Relaxed structures from a DFT study of atomic N adsorbed on 4H-SiC(0001), with one OH on each top Si atom

They can include metastable forms and reference structures, such as a clean host or a free molecule. Learned potentials proposed many of the starting structures, and made any amorphous part.

A slab (C48H24NO12Si48, net moment 1 μB), relaxed in r2SCAN+rVV10 with the first 36 atoms held:
133
Lattice="10.6518 0 0 -5.3259 9.2248 0 0 0 28" pbc="T T F"
H 0 0 5
H 5.326 0 5
H 2.663 1.538 5
H 7.989 1.538 5
H 0 3.075 5
H 5.326 3.075 5
H -2.663 4.613 5
H 2.663 4.613 5
H 0 6.15 5
H 5.326 6.15 5
H -2.663 7.688 5
H 2.663 7.688 5
C 0 0 6.098
C 5.326 0 6.098
C 2.663 1.537 6.098
C 7.989 1.537 6.098
C 0 3.075 6.098
C 5.326 3.075 6.098
C -2.663 4.612 6.098
C 2.663 4.612 6.098
C 0 6.15 6.098
C 5.326 6.15 6.098
C -2.663 7.687 6.098
C 2.663 7.687 6.098
Si 3.551 0 6.729
Si 8.877 0 6.729
Si 0.888 1.537 6.729
Si 6.213 1.537 6.729
Si -1.775 3.075 6.729
Si 3.551 3.075 6.729
Si 0.888 4.612 6.729
Si 6.213 4.612 6.729
Si -1.775 6.15 6.729
Si 3.551 6.15 6.729
Si -4.438 7.687 6.729
Si 0.888 7.687 6.729
C 8.877 0.001 8.618
C 0.889 1.536 8.615
C 6.213 1.539 8.618
C -1.776 3.075 8.616
C 3.552 3.074 8.619
C 0.889 4.612 8.615
C 6.212 4.614 8.618
C -1.776 6.149 8.616
C 3.552 6.149 8.618
C 0.89 7.689 8.614
C 6.213 7.687 8.618
C -1.776 9.223 8.617
Si 0 0 9.248
Si 5.327 -0.001 9.242
Si 2.662 1.535 9.244
Si 7.988 1.54 9.248
Si 0.001 3.073 9.242
Si 5.327 3.077 9.248
Si 2.663 4.612 9.247
Si 7.987 4.612 9.247
Si 0.001 6.152 9.241
Si -2.665 7.685 9.248
Si 2.665 7.688 9.247
Si 5.326 6.151 9.252
C 0.001 0.002 11.133
C 5.327 -0.001 11.124
C 2.663 1.534 11.129
C 7.987 1.539 11.133
C 0.001 3.073 11.117
C 5.328 3.079 11.139
C 2.662 4.61 11.133
C 7.987 4.61 11.128
C 0.001 6.154 11.115
C 5.327 6.152 11.139
C -2.666 7.683 11.131
C 2.666 7.686 11.129
Si 4.439 1.533 11.748
Si -0.886 4.614 11.75
Si -0.889 1.542 11.764
Si 1.769 3.071 11.762
Si 7.11 3.078 11.777
Si 4.435 4.62 11.765
Si -3.546 6.143 11.783
Si 1.772 6.15 11.76
Si -0.89 7.685 11.757
Si 4.44 7.692 11.774
Si -3.551 9.22 11.768
Si 1.777 9.221 11.762
C -0.891 1.548 13.649
C 4.446 1.53 13.648
C -0.875 4.616 13.607
C 1.779 6.143 13.647
C -0.888 7.684 13.643
C 1.773 3.061 13.656
C 7.112 3.07 13.694
C 4.439 4.619 13.678
C -3.542 6.136 13.672
C 4.447 7.699 13.67
C -3.543 9.218 13.665
C 1.779 9.209 13.65
Si 2.67 1.53 14.245
Si 5.336 3.074 14.154
Si 0.002 6.135 14.247
Si 0.011 0.024 14.278
Si 7.998 1.511 14.277
Si -0.008 3.095 14.259
Si 2.653 4.603 14.275
Si 5.351 6.167 14.284
Si -2.654 7.669 14.275
Si 2.673 7.667 14.267
Si 0.013 9.198 14.252
Si -2.61 4.615 14.365
O 0.123 0.122 15.918
O 8.072 1.407 15.924
O 2.883 1.567 15.9
O 0.016 3.161 15.905
O -2.44 4.567 15.939
O 2.722 4.575 15.916
O 0.074 6.122 15.896
O 5.443 6.187 15.927
O 2.753 7.606 15.917
O -2.538 7.688 15.918
O 0.111 9.194 15.901
O 5.177 2.898 15.953
H 4.322 2.455 16.245
H -0.839 3.536 16.227
H 9.991 0.514 16.332
H 7.39 0.85 16.326
H 1.862 4.409 16.331
H -0.771 5.816 16.281
H 1.965 7.228 16.335
H 2.089 1.401 16.429
H 4.624 6.452 16.372
H -3.24 7.205 16.378
H -0.644 8.789 16.351
H 6.737 3.854 16.615
N 5.886 3.409 17.061

A slab (C48H24NO12Si48, net moment 1 μB), relaxed in r2SCAN+rVV10 with the first 36 atoms held:
133
Lattice="10.6518 0 0 -5.3259 9.2248 0 0 0 28" pbc="T T F"
H 0 0 5
H 5.326 0 5
H 2.663 1.538 5
H 7.989 1.538 5
H 0 3.075 5
H 5.326 3.075 5
H -2.663 4.613 5
H 2.663 4.613 5
H 0 6.15 5
H 5.326 6.15 5
H -2.663 7.688 5
H 2.663 7.688 5
C 0 0 6.098
C 5.326 0 6.098
C 2.663 1.537 6.098
C 7.989 1.537 6.098
C 0 3.075 6.098
C 5.326 3.075 6.098
C -2.663 4.612 6.098
C 2.663 4.612 6.098
C 0 6.15 6.098
C 5.326 6.15 6.098
C -2.663 7.687 6.098
C 2.663 7.687 6.098
Si 3.551 0 6.729
Si 8.877 0 6.729
Si 0.888 1.537 6.729
Si 6.213 1.537 6.729
Si -1.775 3.075 6.729
Si 3.551 3.075 6.729
Si 0.888 4.612 6.729
Si 6.213 4.612 6.729
Si -1.775 6.15 6.729
Si 3.551 6.15 6.729
Si -4.438 7.687 6.729
Si 0.888 7.687 6.729
C 3.552 0.002 8.617
C 8.876 0 8.618
C 0.889 1.536 8.616
C 6.214 1.536 8.617
C -1.775 3.075 8.616
C 3.55 3.076 8.618
C 0.888 4.612 8.618
C 6.213 4.611 8.615
C -1.775 6.151 8.618
C 3.55 6.151 8.616
C -4.437 7.686 8.617
C 0.888 7.687 8.618
Si 5.327 0 9.248
Si 2.663 1.539 9.248
Si 7.988 1.538 9.248
Si 0.001 3.072 9.243
Si 5.326 3.074 9.247
Si 2.663 4.614 9.246
Si 7.988 4.612 9.242
Si 5.326 6.148 9.245
Si 0 6.15 9.245
Si -2.662 7.69 9.246
Si 2.663 7.688 9.248
Si -5.325 9.223 9.246
C 2.663 1.541 11.13
C 7.988 1.54 11.131
C 0.002 3.069 11.125
C 5.326 3.071 11.13
C -2.665 4.614 11.124
C 2.663 4.617 11.131
C -0.001 6.148 11.134
C 5.326 6.145 11.124
C -2.661 7.693 11.131
C 2.663 7.689 11.133
C -5.325 9.221 11.126
C 0.002 9.223 11.132
Si -0.891 4.601 11.746
Si 1.774 0.007 11.769
Si 7.103 0.004 11.776
Si 4.438 1.534 11.769
Si 9.764 1.53 11.762
Si 1.777 3.079 11.765
Si 7.1 3.079 11.767
Si 4.439 4.607 11.765
Si -3.552 6.155 11.757
Si 1.779 6.154 11.765
Si -0.888 7.692 11.764
Si 4.441 7.682 11.764
C 9.77 1.521 13.65
C -0.887 4.589 13.642
C -3.545 6.162 13.639
C 4.448 7.671 13.645
C 1.779 0.014 13.661
C 7.108 0.009 13.663
C 4.441 1.526 13.655
C 1.78 3.088 13.655
C 7.106 3.089 13.664
C 4.441 4.598 13.654
C 1.776 6.157 13.675
C -0.883 7.682 13.671
Si -2.659 4.631 14.246
Si -0.001 6.131 14.159
Si 5.337 0.003 14.296
Si 8.003 1.546 14.271
Si 2.674 1.551 14.278
Si 0.014 3.045 14.258
Si 5.333 3.058 14.276
Si 2.679 4.618 14.277
Si 5.339 6.133 14.262
Si -2.667 7.703 14.276
Si 2.69 7.703 14.3
Si 5.332 9.202 14.27
O 5.337 0.106 15.925
O 2.74 1.632 15.92
O 8.156 1.624 15.91
O 0.1 3.001 15.907
O 5.434 2.991 15.917
O 2.816 4.654 15.921
O -2.491 4.76 15.903
O -0.13 5.956 15.914
O 5.488 6.042 15.903
O -2.591 7.706 15.913
O 2.784 7.671 15.916
O -5.244 9.13 15.915
H -1.028 5.608 16.212
H 1.948 2.023 16.319
H -0.683 2.602 16.32
H 4.675 2.555 16.335
H 7.37 5.132 16.33
H 4.687 5.718 16.342
H 1.88 7.287 16.347
H 4.605 8.763 16.321
H 7.324 1.766 16.384
H 2.102 5.053 16.433
H -3.342 8.13 16.352
H -0.125 8.547 16.484
N 0.551 6.763 16.906

A slab (C48H24NO12Si48, net moment 1 μB), relaxed in r2SCAN+rVV10 with the first 36 atoms held:
133
Lattice="10.6518 0 0 -5.3259 9.2248 0 0 0 28" pbc="T T F"
H 0 0 5
H 5.326 0 5
H 2.663 1.538 5
H 7.989 1.538 5
H 0 3.075 5
H 5.326 3.075 5
H -2.663 4.613 5
H 2.663 4.613 5
H 0 6.15 5
H 5.326 6.15 5
H -2.663 7.688 5
H 2.663 7.688 5
C 0 0 6.098
C 5.326 0 6.098
C 2.663 1.537 6.098
C 7.989 1.537 6.098
C 0 3.075 6.098
C 5.326 3.075 6.098
C -2.663 4.612 6.098
C 2.663 4.612 6.098
C 0 6.15 6.098
C 5.326 6.15 6.098
C -2.663 7.687 6.098
C 2.663 7.687 6.098
Si 3.551 0 6.729
Si 8.877 0 6.729
Si 0.888 1.537 6.729
Si 6.213 1.537 6.729
Si -1.775 3.075 6.729
Si 3.551 3.075 6.729
Si 0.888 4.612 6.729
Si 6.213 4.612 6.729
Si -1.775 6.15 6.729
Si 3.551 6.15 6.729
Si -4.438 7.687 6.729
Si 0.888 7.687 6.729
C 3.549 0 8.617
C 0.887 1.538 8.618
C 6.214 1.539 8.616
C -1.773 3.075 8.618
C 3.55 3.074 8.618
C 0.888 4.613 8.618
C 6.214 4.613 8.616
C 3.55 6.148 8.618
C -1.776 6.151 8.616
C -4.439 7.687 8.617
C 0.888 7.688 8.614
C 3.552 9.224 8.616
Si 0.001 0.001 9.248
Si 5.326 0.001 9.242
Si 2.661 1.536 9.249
Si 7.991 1.536 9.244
Si 5.326 3.077 9.244
Si -2.662 4.613 9.245
Si 2.663 4.61 9.249
Si 5.326 6.149 9.247
Si -0.001 6.151 9.244
Si -2.665 7.687 9.247
Si 2.663 7.687 9.243
Si 0.002 3.076 9.25
C 0.001 0.003 11.132
C 5.326 0.003 11.121
C 2.661 1.534 11.136
C 7.992 1.534 11.124
C 0.003 3.078 11.138
C 5.327 3.08 11.126
C -2.661 4.611 11.127
C 2.662 4.608 11.138
C -0.002 6.154 11.125
C 5.325 6.151 11.131
C -2.666 7.685 11.13
C 2.662 7.685 11.124
Si -0.887 1.541 11.769
Si 4.441 1.541 11.758
Si 1.776 3.068 11.777
Si 7.105 3.07 11.756
Si -0.887 4.619 11.769
Si 4.441 4.614 11.766
Si 7.101 6.144 11.766
Si 1.771 6.152 11.756
Si -0.89 7.694 11.758
Si 4.437 7.691 11.762
Si -3.552 9.219 11.776
Si 1.774 9.222 11.756
C 4.446 1.55 13.638
C 7.112 3.063 13.639
C 1.772 6.149 13.648
C -0.886 7.704 13.643
C 4.438 7.699 13.646
C 1.778 9.216 13.643
C -0.883 1.551 13.656
C 1.781 3.064 13.693
C -0.883 4.629 13.659
C 4.443 4.62 13.674
C 7.101 6.136 13.658
C -3.549 9.213 13.675
Si 2.661 4.62 14.215
Si -0.001 0.014 14.285
Si 5.336 0.017 14.252
Si 2.68 1.514 14.284
Si 7.999 1.524 14.26
Si -0.004 3.09 14.294
Si 5.352 3.077 14.258
Si -2.653 4.596 14.264
Si 0 6.173 14.269
Si 5.333 6.175 14.273
Si -2.651 7.671 14.266
Si 2.671 7.686 14.259
O 5.428 0.082 15.901
O 2.778 1.413 15.919
O 8.075 1.461 15.907
O 0.034 3.124 15.932
O 5.517 3.134 15.899
O -2.566 4.514 15.911
O 2.546 4.839 15.914
O 0.073 6.276 15.914
O 5.399 6.256 15.922
O -2.503 7.599 15.908
O 2.736 7.638 15.908
O -5.321 9.22 15.922
H 4.601 0.392 16.305
H 9.94 0.506 16.325
H 7.271 1.096 16.308
H -0.75 3.537 16.323
H 7.297 4.106 16.304
H -0.733 6.668 16.29
H 4.703 6.821 16.293
H 1.923 7.281 16.299
H 2.772 2.261 16.407
H 4.719 3.407 16.396
H -3.32 7.373 16.374
N 3.028 4.003 16.84
H 2.704 4.412 17.721

A slab (C48H24NO12Si48, net moment 3 μB), relaxed in r2SCAN+rVV10 with the first 36 atoms held:
133
Lattice="10.6518 0 0 -5.3259 9.2248 0 0 0 28" pbc="T T F"
H 0 0 5
H 5.326 0 5
H 2.663 1.538 5
H 7.989 1.538 5
H 0 3.075 5
H 5.326 3.075 5
H -2.663 4.613 5
H 2.663 4.613 5
H 0 6.15 5
H 5.326 6.15 5
H -2.663 7.688 5
H 2.663 7.688 5
C 0 0 6.098
C 5.326 0 6.098
C 2.663 1.537 6.098
C 7.989 1.537 6.098
C 0 3.075 6.098
C 5.326 3.075 6.098
C -2.663 4.612 6.098
C 2.663 4.612 6.098
C 0 6.15 6.098
C 5.326 6.15 6.098
C -2.663 7.687 6.098
C 2.663 7.687 6.098
Si 3.551 0 6.729
Si 8.877 0 6.729
Si 0.888 1.537 6.729
Si 6.213 1.537 6.729
Si -1.775 3.075 6.729
Si 3.551 3.075 6.729
Si 0.888 4.612 6.729
Si 6.213 4.612 6.729
Si -1.775 6.15 6.729
Si 3.551 6.15 6.729
Si -4.438 7.687 6.729
Si 0.888 7.687 6.729
C 3.551 0.001 8.617
C 8.877 0.001 8.617
C 0.888 1.536 8.617
C 6.214 1.536 8.617
C -1.775 3.076 8.617
C 3.551 3.076 8.617
C 0.888 4.611 8.617
C 6.214 4.611 8.617
C -1.775 6.151 8.617
C 3.551 6.151 8.617
C -4.438 7.686 8.617
C 0.888 7.686 8.617
Si 2.663 1.539 9.246
Si 7.989 1.539 9.246
Si 0 3.073 9.246
Si 5.326 3.073 9.246
Si -2.663 4.614 9.246
Si 2.663 4.614 9.246
Si 0 6.148 9.246
Si 5.326 6.148 9.246
Si -2.663 7.689 9.246
Si 2.663 7.689 9.246
Si -5.326 9.223 9.246
Si 0 9.223 9.246
C 2.663 1.542 11.129
C 7.989 1.542 11.129
C 0 3.07 11.129
C 5.326 3.07 11.129
C -2.663 4.617 11.129
C 2.663 4.617 11.129
C 0 6.145 11.129
C 5.326 6.145 11.129
C -2.663 7.692 11.129
C 2.663 7.692 11.129
C 0 9.22 11.129
C 5.326 9.22 11.129
Si 1.776 0.006 11.764
Si 7.102 0.006 11.764
Si 4.439 1.531 11.764
Si 9.765 1.531 11.764
Si 1.776 3.082 11.764
Si 7.102 3.081 11.764
Si -0.887 4.606 11.764
Si 4.439 4.606 11.764
Si -3.55 6.156 11.764
Si 1.776 6.156 11.764
Si -0.887 7.681 11.764
Si 4.439 7.681 11.764
C 1.781 0.017 13.655
C 7.107 0.017 13.655
C 4.444 1.52 13.656
C 9.77 1.52 13.656
C 1.781 3.092 13.655
C 7.107 3.092 13.656
C -0.882 4.595 13.656
C 4.444 4.595 13.656
C -3.545 6.167 13.655
C 1.781 6.167 13.656
C -0.882 7.67 13.656
C 4.444 7.67 13.656
Si 2.675 1.558 14.263
Si 8.002 1.557 14.265
Si 0.013 3.055 14.265
Si 5.338 3.055 14.265
Si -2.65 4.632 14.265
Si 2.675 4.632 14.265
Si 0.012 6.13 14.265
Si 5.339 6.13 14.265
Si -2.651 7.707 14.264
Si 2.676 7.707 14.265
Si -5.313 9.205 14.265
Si 0.013 9.205 14.264
O 2.777 1.637 15.911
O 8.105 1.634 15.913
O 0.116 2.978 15.913
O 5.441 2.977 15.914
O -2.547 4.709 15.913
O 2.778 4.709 15.913
O 0.115 6.054 15.914
O 5.442 6.053 15.913
O -2.548 7.781 15.913
O 2.779 7.784 15.913
O -5.209 9.129 15.914
O 0.12 9.128 15.913
H 1.979 2.003 16.323
H 7.307 2 16.325
H -0.682 2.611 16.324
H 4.644 2.609 16.325
H 1.98 5.077 16.324
H 7.307 5.077 16.324
H -0.683 5.688 16.325
H 4.644 5.686 16.324
H -3.345 8.149 16.325
H 1.981 8.153 16.324
H -0.676 8.759 16.328
H 4.645 8.761 16.325
N 3.544 0.213 18.545

A slab (C48H24O12Si48), relaxed in r2SCAN+rVV10 with the first 36 atoms held:
132
Lattice="10.6518 0 0 -5.3259 9.2248 0 0 0 28" pbc="T T F"
H 0 0 5
H 5.326 0 5
H 2.663 1.538 5
H 7.989 1.538 5
H 0 3.075 5
H 5.326 3.075 5
H -2.663 4.613 5
H 2.663 4.613 5
H 0 6.15 5
H 5.326 6.15 5
H -2.663 7.688 5
H 2.663 7.688 5
C 0 0 6.098
C 5.326 0 6.098
C 2.663 1.537 6.098
C 7.989 1.537 6.098
C 0 3.075 6.098
C 5.326 3.075 6.098
C -2.663 4.612 6.098
C 2.663 4.612 6.098
C 0 6.15 6.098
C 5.326 6.15 6.098
C -2.663 7.687 6.098
C 2.663 7.687 6.098
Si 3.551 0 6.729
Si 8.877 0 6.729
Si 0.888 1.537 6.729
Si 6.213 1.537 6.729
Si -1.775 3.075 6.729
Si 3.551 3.075 6.729
Si 0.888 4.612 6.729
Si 6.213 4.612 6.729
Si -1.775 6.15 6.729
Si 3.551 6.15 6.729
Si -4.438 7.687 6.729
Si 0.888 7.687 6.729
C 0.888 1.538 8.617
C 6.214 1.538 8.617
C -1.775 3.074 8.617
C 3.551 3.074 8.617
C 0.888 4.613 8.617
C 6.214 4.613 8.617
C -1.775 6.149 8.617
C 3.551 6.149 8.617
C -4.438 7.688 8.617
C 0.888 7.688 8.617
C -1.775 9.224 8.617
C 3.551 9.224 8.617
Si 0 0.002 9.246
Si 5.326 0.002 9.246
Si 2.663 1.536 9.246
Si 7.989 1.536 9.246
Si 0 3.076 9.246
Si 5.326 3.076 9.246
Si -2.663 4.611 9.246
Si 2.663 4.611 9.246
Si 0 6.151 9.246
Si 5.326 6.151 9.246
Si -2.663 7.686 9.246
Si 2.663 7.686 9.246
C 0 0.004 11.129
C 5.326 0.004 11.129
C 2.663 1.533 11.129
C 7.989 1.533 11.129
C 0 3.079 11.129
C 5.326 3.079 11.129
C 2.663 4.608 11.129
C 7.989 4.608 11.129
C 0 6.154 11.129
C 5.326 6.154 11.129
C -2.663 7.683 11.129
C 2.663 7.683 11.129
Si -0.887 1.544 11.764
Si 4.439 1.544 11.764
Si 1.776 3.068 11.764
Si 7.102 3.068 11.764
Si -0.887 4.619 11.764
Si 4.439 4.619 11.764
Si 1.776 6.143 11.764
Si 7.102 6.143 11.764
Si -0.887 7.694 11.764
Si 4.439 7.694 11.764
Si -3.55 9.218 11.764
Si 1.776 9.218 11.764
C -0.882 1.554 13.656
C 4.444 1.554 13.656
C 1.781 3.058 13.656
C 7.107 3.058 13.656
C -0.882 4.629 13.656
C 4.444 4.629 13.656
C 1.781 6.133 13.656
C 7.107 6.133 13.656
C -0.882 7.704 13.656
C 4.444 7.704 13.656
C -3.545 9.208 13.656
C 1.781 9.208 13.656
Si 0.013 0.02 14.265
Si 5.339 0.02 14.265
Si 2.676 1.518 14.265
Si 8.001 1.518 14.265
Si 0.013 3.094 14.265
Si 5.338 3.094 14.265
Si -2.651 4.593 14.265
Si 2.676 4.593 14.265
Si 0.013 6.169 14.265
Si 5.338 6.169 14.265
Si -2.65 7.668 14.265
Si 2.676 7.668 14.265
O 0.116 0.095 15.914
O 5.442 0.095 15.914
O 2.778 1.442 15.914
O 8.104 1.442 15.913
O 0.117 3.17 15.913
O 5.441 3.17 15.914
O -2.548 4.517 15.914
O 2.779 4.517 15.914
O 0.115 6.245 15.914
O 5.441 6.245 15.913
O -2.547 7.592 15.914
O 2.779 7.592 15.914
H 4.643 0.461 16.325
H 9.969 0.462 16.324
H 1.979 1.077 16.324
H 7.306 1.075 16.325
H -0.681 3.536 16.325
H 4.643 3.537 16.324
H 1.981 4.149 16.325
H 7.305 4.149 16.324
H -0.683 6.612 16.324
H 4.643 6.613 16.324
H -3.346 7.224 16.324
H 1.98 7.226 16.325
